Relaxed structures: Fd-3m PrPt2(100) on P21/c NdS2(100)

2 cells of PrPt2(100) on 2 of NdS2(100), with [010] along [001]; the film is strained by +3.9% and +3.5% in the plane and −4.7% along its normal. The learned potential PET-MAD placed the film on the substrate, for up to three pairs of terminations. DFT then relaxed up to 6 Å on each side of the interface, with the rest of the substrate held and the rest of the film rigid, and the same atoms of each slab alone.

The interface (24 Nd, 12 Pr, 24 Pt and 48 S atoms), relaxed in r2SCAN+rVV10:
108
Lattice="0 8.0378 0 -8.0703 0 0 0 0 48" pbc="T T F"
S -6.995 1.015 6.747
S -2.96 1.015 6.747
S -7.126 5.035 6.749
S -3.091 5.035 6.749
Nd -4.87 2.971 7.582
Nd -0.835 2.971 7.582
Nd -5.216 6.991 7.58
Nd -1.181 6.991 7.58
S -6.675 3.16 9.821
S -2.639 3.16 9.821
S -7.451 7.18 9.823
S -3.416 7.18 9.823
S -4.66 0.851 9.865
S -0.625 0.851 9.865
S -5.429 4.869 9.864
S -1.394 4.869 9.864
Nd -6.903 1.036 12.132
Nd -2.868 1.036 12.132
Nd -7.22 5.054 12.132
Nd -3.185 5.054 12.132
S -4.999 3.005 12.873
S -0.964 3.005 12.873
S -5.089 7.024 12.873
S -1.054 7.024 12.873
S -7.016 1.003 15.027
S -2.981 1.003 15.027
S -7.106 5.022 15.027
S -3.071 5.022 15.027
Nd -4.885 2.973 15.768
Nd -0.85 2.973 15.768
Nd -5.203 6.992 15.768
Nd -1.167 6.992 15.768
S -4.662 0.858 18.02
S -0.626 0.858 18.02
S -6.679 3.153 17.979
S -2.644 3.153 17.979
S -5.426 4.877 18.02
S -1.391 4.877 18.02
S -7.444 7.172 17.979
S -3.409 7.172 17.979
Nd -6.903 1.038 20.231
Nd -2.868 1.038 20.231
Nd -7.22 5.057 20.231
Nd -3.185 5.057 20.231
S -4.999 3.008 20.972
S -0.964 3.008 20.972
S -5.089 7.027 20.972
S -1.054 7.027 20.972
S -7.016 1.006 23.126
S -2.981 1.006 23.126
S -7.106 5.025 23.126
S -3.071 5.025 23.126
Nd -4.885 2.976 23.867
Nd -0.85 2.976 23.867
Nd -5.203 6.995 23.867
Nd -1.167 6.995 23.867
S -4.692 0.879 26.146
S -0.639 0.862 26.142
S -6.665 3.15 26.1
S -2.63 3.16 26.12
S -5.417 4.889 26.142
S -1.356 4.89 26.149
S -7.447 7.169 26.101
S -3.431 7.184 26.112
Nd -6.855 1.043 28.328
Nd -2.913 1.133 28.333
Nd -7.277 5.103 28.324
Nd -3.142 5.096 28.333
S -0.852 2.88 29.199
S -5.102 3.203 29.175
S -5.063 6.924 29.177
S -1.087 7.209 29.18
Pt -4.081 1.998 31.037
Pt -2.008 4.06 31.021
Pt -6.054 0.026 31.09
Pt -0.063 6.048 31.086
Pr -0.99 1.042 31.641
Pr -5.103 5.022 31.637
Pt -3.947 0.131 32.896
Pt -6.168 1.933 32.904
Pt -8.003 4.137 32.898
Pt -2.171 5.929 32.886
Pr -3.05 3.033 33.712
Pr -7.087 7.047 33.756
Pt -0.127 2.097 34.671
Pt -5.986 3.968 34.674
Pt -4.162 6.13 34.676
Pt -1.945 7.965 34.671
Pr -5.065 1.027 35.594
Pr -1.049 5.034 35.594
Pt -0.028 0.015 36.554
Pt -2.039 2.021 36.561
Pt -4.063 4.034 36.554
Pt -6.074 6.04 36.561
Pr -7.091 3.03 37.476
Pr -3.056 7.049 37.476
Pt -6.105 0 38.464
Pt -4.048 2.037 38.452
Pt -2.07 4.019 38.464
Pt -0.013 6.056 38.452
Pr -1.043 1.022 39.323
Pr -5.078 5.041 39.323
Pt -6.142 2.101 40.218
Pt -8.035 3.961 40.213
Pt -2.106 6.12 40.218
Pt -3.999 7.98 40.213
Pr -3.063 3.031 41.091
Pr -7.098 7.05 41.091

The strained slab of Fd-3m PrPt2(100) alone (12 Pr and 24 Pt atoms), relaxed in r2SCAN+rVV10:
36
Lattice="0 8.0378 0 -8.0703 0 0 0 0 23.04" pbc="T T F"
Pt -4.005 2.099 6.579
Pt -2.103 3.968 6.579
Pt -8.035 6.114 6.579
Pt -6.142 7.991 6.579
Pr -1.027 1.039 7.121
Pr -5.081 5.04 7.122
Pt -4.069 0.031 8.272
Pt -6.073 2.018 8.275
Pt -0.032 4.048 8.271
Pt -2.036 6.035 8.276
Pr -3.057 3.034 9.148
Pr -7.092 7.054 9.148
Pt -2.052 0.012 10.076
Pt -0.022 2.038 10.077
Pt -6.088 4.03 10.079
Pt -4.058 6.057 10.075
Pr -5.073 1.022 11.028
Pr -1.039 5.041 11.028
Pt -0.027 0.019 11.947
Pt -4.062 4.038 11.947
Pt -2.038 2.025 11.953
Pt -6.073 6.044 11.953
Pr -7.09 3.034 12.868
Pr -3.055 7.053 12.868
Pt -4.047 2.041 13.845
Pt -0.012 6.06 13.845
Pt -6.104 0.004 13.857
Pt -2.069 4.023 13.857
Pr -1.042 1.026 14.716
Pr -5.077 5.045 14.716
Pt -6.141 2.105 15.61
Pt -8.034 3.965 15.605
Pt -2.105 6.124 15.61
Pt -3.998 7.984 15.605
Pr -3.061 3.035 16.483
Pr -7.097 7.054 16.483

The interface (24 Nd, 12 Pr, 24 Pt and 48 S atoms), relaxed in r2SCAN+rVV10:
108
Lattice="0 8.0378 0 -8.0703 0 0 0 0 48" pbc="T T F"
S -6.995 1.015 6.566
S -2.96 1.015 6.566
S -7.126 5.035 6.569
S -3.091 5.035 6.569
Nd -4.87 2.971 7.401
Nd -0.835 2.971 7.401
Nd -5.216 6.991 7.4
Nd -1.181 6.991 7.4
S -6.675 3.16 9.64
S -2.639 3.16 9.64
S -7.451 7.18 9.642
S -3.416 7.18 9.642
S -4.66 0.851 9.684
S -0.625 0.851 9.684
S -5.429 4.869 9.683
S -1.394 4.869 9.683
Nd -6.903 1.036 11.951
Nd -2.868 1.036 11.951
Nd -7.22 5.054 11.951
Nd -3.185 5.054 11.951
S -4.999 3.005 12.692
S -0.964 3.005 12.692
S -5.089 7.024 12.692
S -1.054 7.024 12.692
S -7.016 1.003 14.846
S -2.981 1.003 14.846
S -7.106 5.022 14.846
S -3.071 5.022 14.846
Nd -4.885 2.973 15.587
Nd -0.85 2.973 15.587
Nd -5.203 6.992 15.587
Nd -1.167 6.992 15.587
S -4.662 0.858 17.839
S -0.626 0.858 17.839
S -6.679 3.153 17.798
S -2.644 3.153 17.798
S -5.426 4.877 17.839
S -1.391 4.877 17.839
S -7.444 7.172 17.798
S -3.409 7.172 17.798
Nd -6.903 1.038 20.05
Nd -2.868 1.038 20.05
Nd -7.22 5.057 20.05
Nd -3.185 5.057 20.05
S -4.999 3.008 20.791
S -0.964 3.008 20.791
S -5.089 7.027 20.791
S -1.054 7.027 20.791
S -7.016 1.006 22.945
S -2.981 1.006 22.945
S -7.106 5.025 22.945
S -3.071 5.025 22.945
Nd -4.885 2.976 23.686
Nd -0.85 2.976 23.686
Nd -5.203 6.995 23.686
Nd -1.167 6.995 23.686
S -6.666 3.168 25.923
S -2.638 3.159 25.934
S -7.448 7.176 25.924
S -3.429 7.157 25.92
S -4.682 0.871 25.957
S -0.615 0.892 25.973
S -5.376 4.886 25.958
S -1.404 4.903 25.987
Nd -2.75 1.109 28.042
Nd -6.819 1.075 28.134
Nd -7.237 5.197 28.071
Nd -3.197 5.025 28.203
S -0.804 3.015 28.997
S -4.965 7.089 28.959
S -5.161 3.08 29.055
S -1.268 6.987 29.069
Pt -2.324 2.517 30.788
Pt -6.391 6.516 30.788
Pr -7.1 3.52 31.31
Pr -3.219 7.614 31.337
Pt -6.424 0.686 32.396
Pt -2.417 4.727 32.403
Pt -4.284 2.659 32.466
Pt -0.272 6.678 32.467
Pr -1.157 1.578 33.275
Pr -5.211 5.602 33.303
Pt -6.383 2.751 34.212
Pt -2.355 6.779 34.211
Pt -4.425 0.65 34.266
Pt -0.4 4.668 34.256
Pr -3.266 3.609 35.134
Pr -7.318 7.629 35.136
Pt -2.332 0.645 36.089
Pt -0.315 2.655 36.089
Pt -6.367 4.664 36.089
Pt -4.35 6.674 36.089
Pr -5.286 1.578 37.05
Pr -1.251 5.597 37.05
Pt -0.353 0.675 37.985
Pt -2.346 2.665 37.995
Pt -4.389 4.694 37.985
Pt -6.381 6.684 37.995
Pr -7.257 3.53 38.849
Pr -3.222 7.549 38.849
Pt -6.412 0.744 39.798
Pt -4.447 2.686 39.796
Pt -2.377 4.763 39.798
Pt -0.412 6.704 39.796
Pr -1.4 1.71 40.873
Pr -5.435 5.729 40.873
Pt -4.129 0.4 41.232
Pt -0.094 4.419 41.232

The strained slab of Fd-3m PrPt2(100) alone (12 Pr and 24 Pt atoms), relaxed in r2SCAN+rVV10:
36
Lattice="0 8.0378 0 -8.0703 0 0 0 0 24" pbc="T T F"
Pt -2.153 2.461 6.902
Pt -6.202 6.465 6.903
Pr -7.421 3.684 7.315
Pr -3.531 7.847 7.331
Pt -6.496 0.717 8.29
Pt -4.448 2.768 8.286
Pt -2.456 4.694 8.343
Pt -0.37 6.78 8.338
Pr -1.188 1.497 9.274
Pr -5.223 5.517 9.274
Pt -4.402 0.686 10.108
Pt -0.354 4.691 10.091
Pt -2.384 6.708 10.14
Pt -6.412 2.681 10.16
Pr -3.276 3.582 11.072
Pr -7.311 7.601 11.072
Pt -2.367 0.666 12.003
Pt -0.349 2.675 12.003
Pt -6.402 4.685 12.003
Pt -4.384 6.694 12.003
Pr -5.321 1.599 12.964
Pr -1.286 5.618 12.964
Pt -0.388 0.695 13.899
Pt -2.38 2.685 13.909
Pt -4.423 4.714 13.899
Pt -6.415 6.704 13.909
Pr -7.292 3.55 14.763
Pr -3.257 7.569 14.763
Pt -6.446 0.765 15.711
Pt -4.481 2.706 15.71
Pt -2.411 4.784 15.711
Pt -0.446 6.725 15.71
Pr -1.435 1.731 16.787
Pr -5.47 5.75 16.787
Pt -4.164 0.42 17.146
Pt -0.129 4.439 17.146

The interface (24 Nd, 12 Pr, 24 Pt and 48 S atoms), relaxed in r2SCAN+rVV10:
108
Lattice="0 8.0378 0 -8.0703 0 0 0 0 48" pbc="T T F"
S -6.995 1.015 6.622
S -2.96 1.015 6.622
S -7.126 5.035 6.625
S -3.091 5.035 6.625
Nd -4.87 2.971 7.457
Nd -0.835 2.971 7.457
Nd -5.216 6.991 7.456
Nd -1.181 6.991 7.456
S -4.66 0.851 9.74
S -0.625 0.851 9.74
S -6.675 3.16 9.697
S -2.639 3.16 9.697
S -5.429 4.869 9.739
S -1.394 4.869 9.739
S -7.451 7.18 9.698
S -3.416 7.18 9.698
Nd -6.903 1.036 12.007
Nd -2.868 1.036 12.007
Nd -7.22 5.054 12.007
Nd -3.185 5.054 12.007
S -4.999 3.005 12.748
S -0.964 3.005 12.748
S -5.089 7.024 12.748
S -1.054 7.024 12.748
S -7.016 1.003 14.903
S -2.981 1.003 14.903
S -7.106 5.022 14.903
S -3.071 5.022 14.903
Nd -4.885 2.973 15.643
Nd -0.85 2.973 15.643
Nd -5.203 6.992 15.643
Nd -1.167 6.992 15.643
S -4.662 0.858 17.895
S -0.626 0.858 17.895
S -6.679 3.153 17.854
S -2.644 3.153 17.854
S -5.426 4.877 17.895
S -1.391 4.877 17.895
S -7.444 7.172 17.854
S -3.409 7.172 17.854
Nd -6.903 1.038 20.106
Nd -2.868 1.038 20.106
Nd -7.22 5.057 20.106
Nd -3.185 5.057 20.106
S -4.999 3.008 20.847
S -0.964 3.008 20.847
S -5.089 7.027 20.847
S -1.054 7.027 20.847
S -7.016 1.006 23.001
S -2.981 1.006 23.001
S -7.106 5.025 23.001
S -3.071 5.025 23.001
Nd -4.885 2.976 23.742
Nd -0.85 2.976 23.742
Nd -5.203 6.995 23.742
Nd -1.167 6.995 23.742
S -6.765 3.214 25.889
S -5.605 4.95 25.948
S -3.3 7.231 25.9
S -4.423 0.95 25.973
S -0.632 0.872 25.978
S -2.596 3.152 26.024
S -7.448 7.169 25.954
S -1.36 4.901 26.057
Nd -6.597 1.097 27.696
Nd -3.499 5.157 27.727
S -5.348 7.026 29.336
S -0.493 2.185 29.441
S -4.863 3.105 29.42
Nd -3.03 0.853 29.85
Nd -7.312 4.726 29.807
S -1.617 6.355 29.832
Pr -7.115 0.59 31.399
Pr -3.638 4.99 31.359
Pt -2.253 1.696 32.432
Pt -0.045 3.704 32.429
Pt -6.334 5.754 32.394
Pt -4.26 7.873 32.412
Pr -1.249 6.654 33.035
Pr -5.216 2.719 33.268
Pt -2.248 3.849 34.075
Pt -0.215 1.673 34.205
Pt -4.239 5.756 34.199
Pt -6.32 7.773 34.206
Pr -3.177 0.672 35.094
Pr -7.28 4.743 35.101
Pt -6.214 1.76 36.015
Pt -4.215 3.719 36.024
Pt -2.185 5.777 36.009
Pt -0.211 7.736 36.045
Pr -1.21 2.737 36.957
Pr -5.245 6.756 36.957
Pt -4.251 1.741 37.911
Pt -6.241 3.724 37.913
Pt -0.216 5.76 37.911
Pt -2.206 7.743 37.913
Pr -7.27 0.725 38.84
Pr -3.235 4.744 38.84
Pt -2.222 1.729 39.709
Pt -0.195 3.742 39.709
Pt -6.257 5.748 39.709
Pt -4.23 7.761 39.709
Pr -5.255 2.74 41.054
Pr -1.22 6.759 41.054
Pt -0.131 1.651 41.421
Pt -2.303 3.828 41.412
Pt -4.166 5.67 41.421
Pt -6.338 7.847 41.412

The strained slab of Fd-3m PrPt2(100) alone (12 Pr and 24 Pt atoms), relaxed in r2SCAN+rVV10:
36
Lattice="0 8.0378 0 -8.0703 0 0 0 0 25.6" pbc="T T F"
Pr -4.946 6.388 7.118
Pr -7.418 0.852 8.713
Pt -4.383 8.014 9.211
Pt -6.465 6.026 9.294
Pt -2.193 1.49 9.433
Pt -7.942 3.815 9.416
Pr -1.831 6.211 9.507
Pr -4.821 3.253 9.842
Pt -2.179 3.789 11.112
Pt -4.301 5.936 11.144
Pt -6.232 7.995 11.234
Pt -0.189 1.889 11.29
Pr -3.13 0.741 12
Pr -7.306 4.961 12.003
Pt -2.168 5.904 12.938
Pt -6.189 1.936 13.007
Pt -4.24 3.87 12.963
Pt -0.164 7.888 13.039
Pr -1.193 2.892 13.918
Pr -5.228 6.911 13.918
Pt -4.234 1.896 14.873
Pt -6.224 3.879 14.875
Pt -0.199 5.915 14.873
Pt -2.189 7.898 14.875
Pr -7.253 0.881 15.801
Pr -3.218 4.9 15.801
Pt -2.205 1.884 16.671
Pt -0.178 3.897 16.67
Pt -6.24 5.903 16.671
Pt -4.213 7.916 16.67
Pr -5.238 2.896 18.016
Pr -1.202 6.915 18.016
Pt -0.114 1.807 18.382
Pt -2.286 3.983 18.373
Pt -4.149 5.825 18.382
Pt -6.321 8.002 18.373
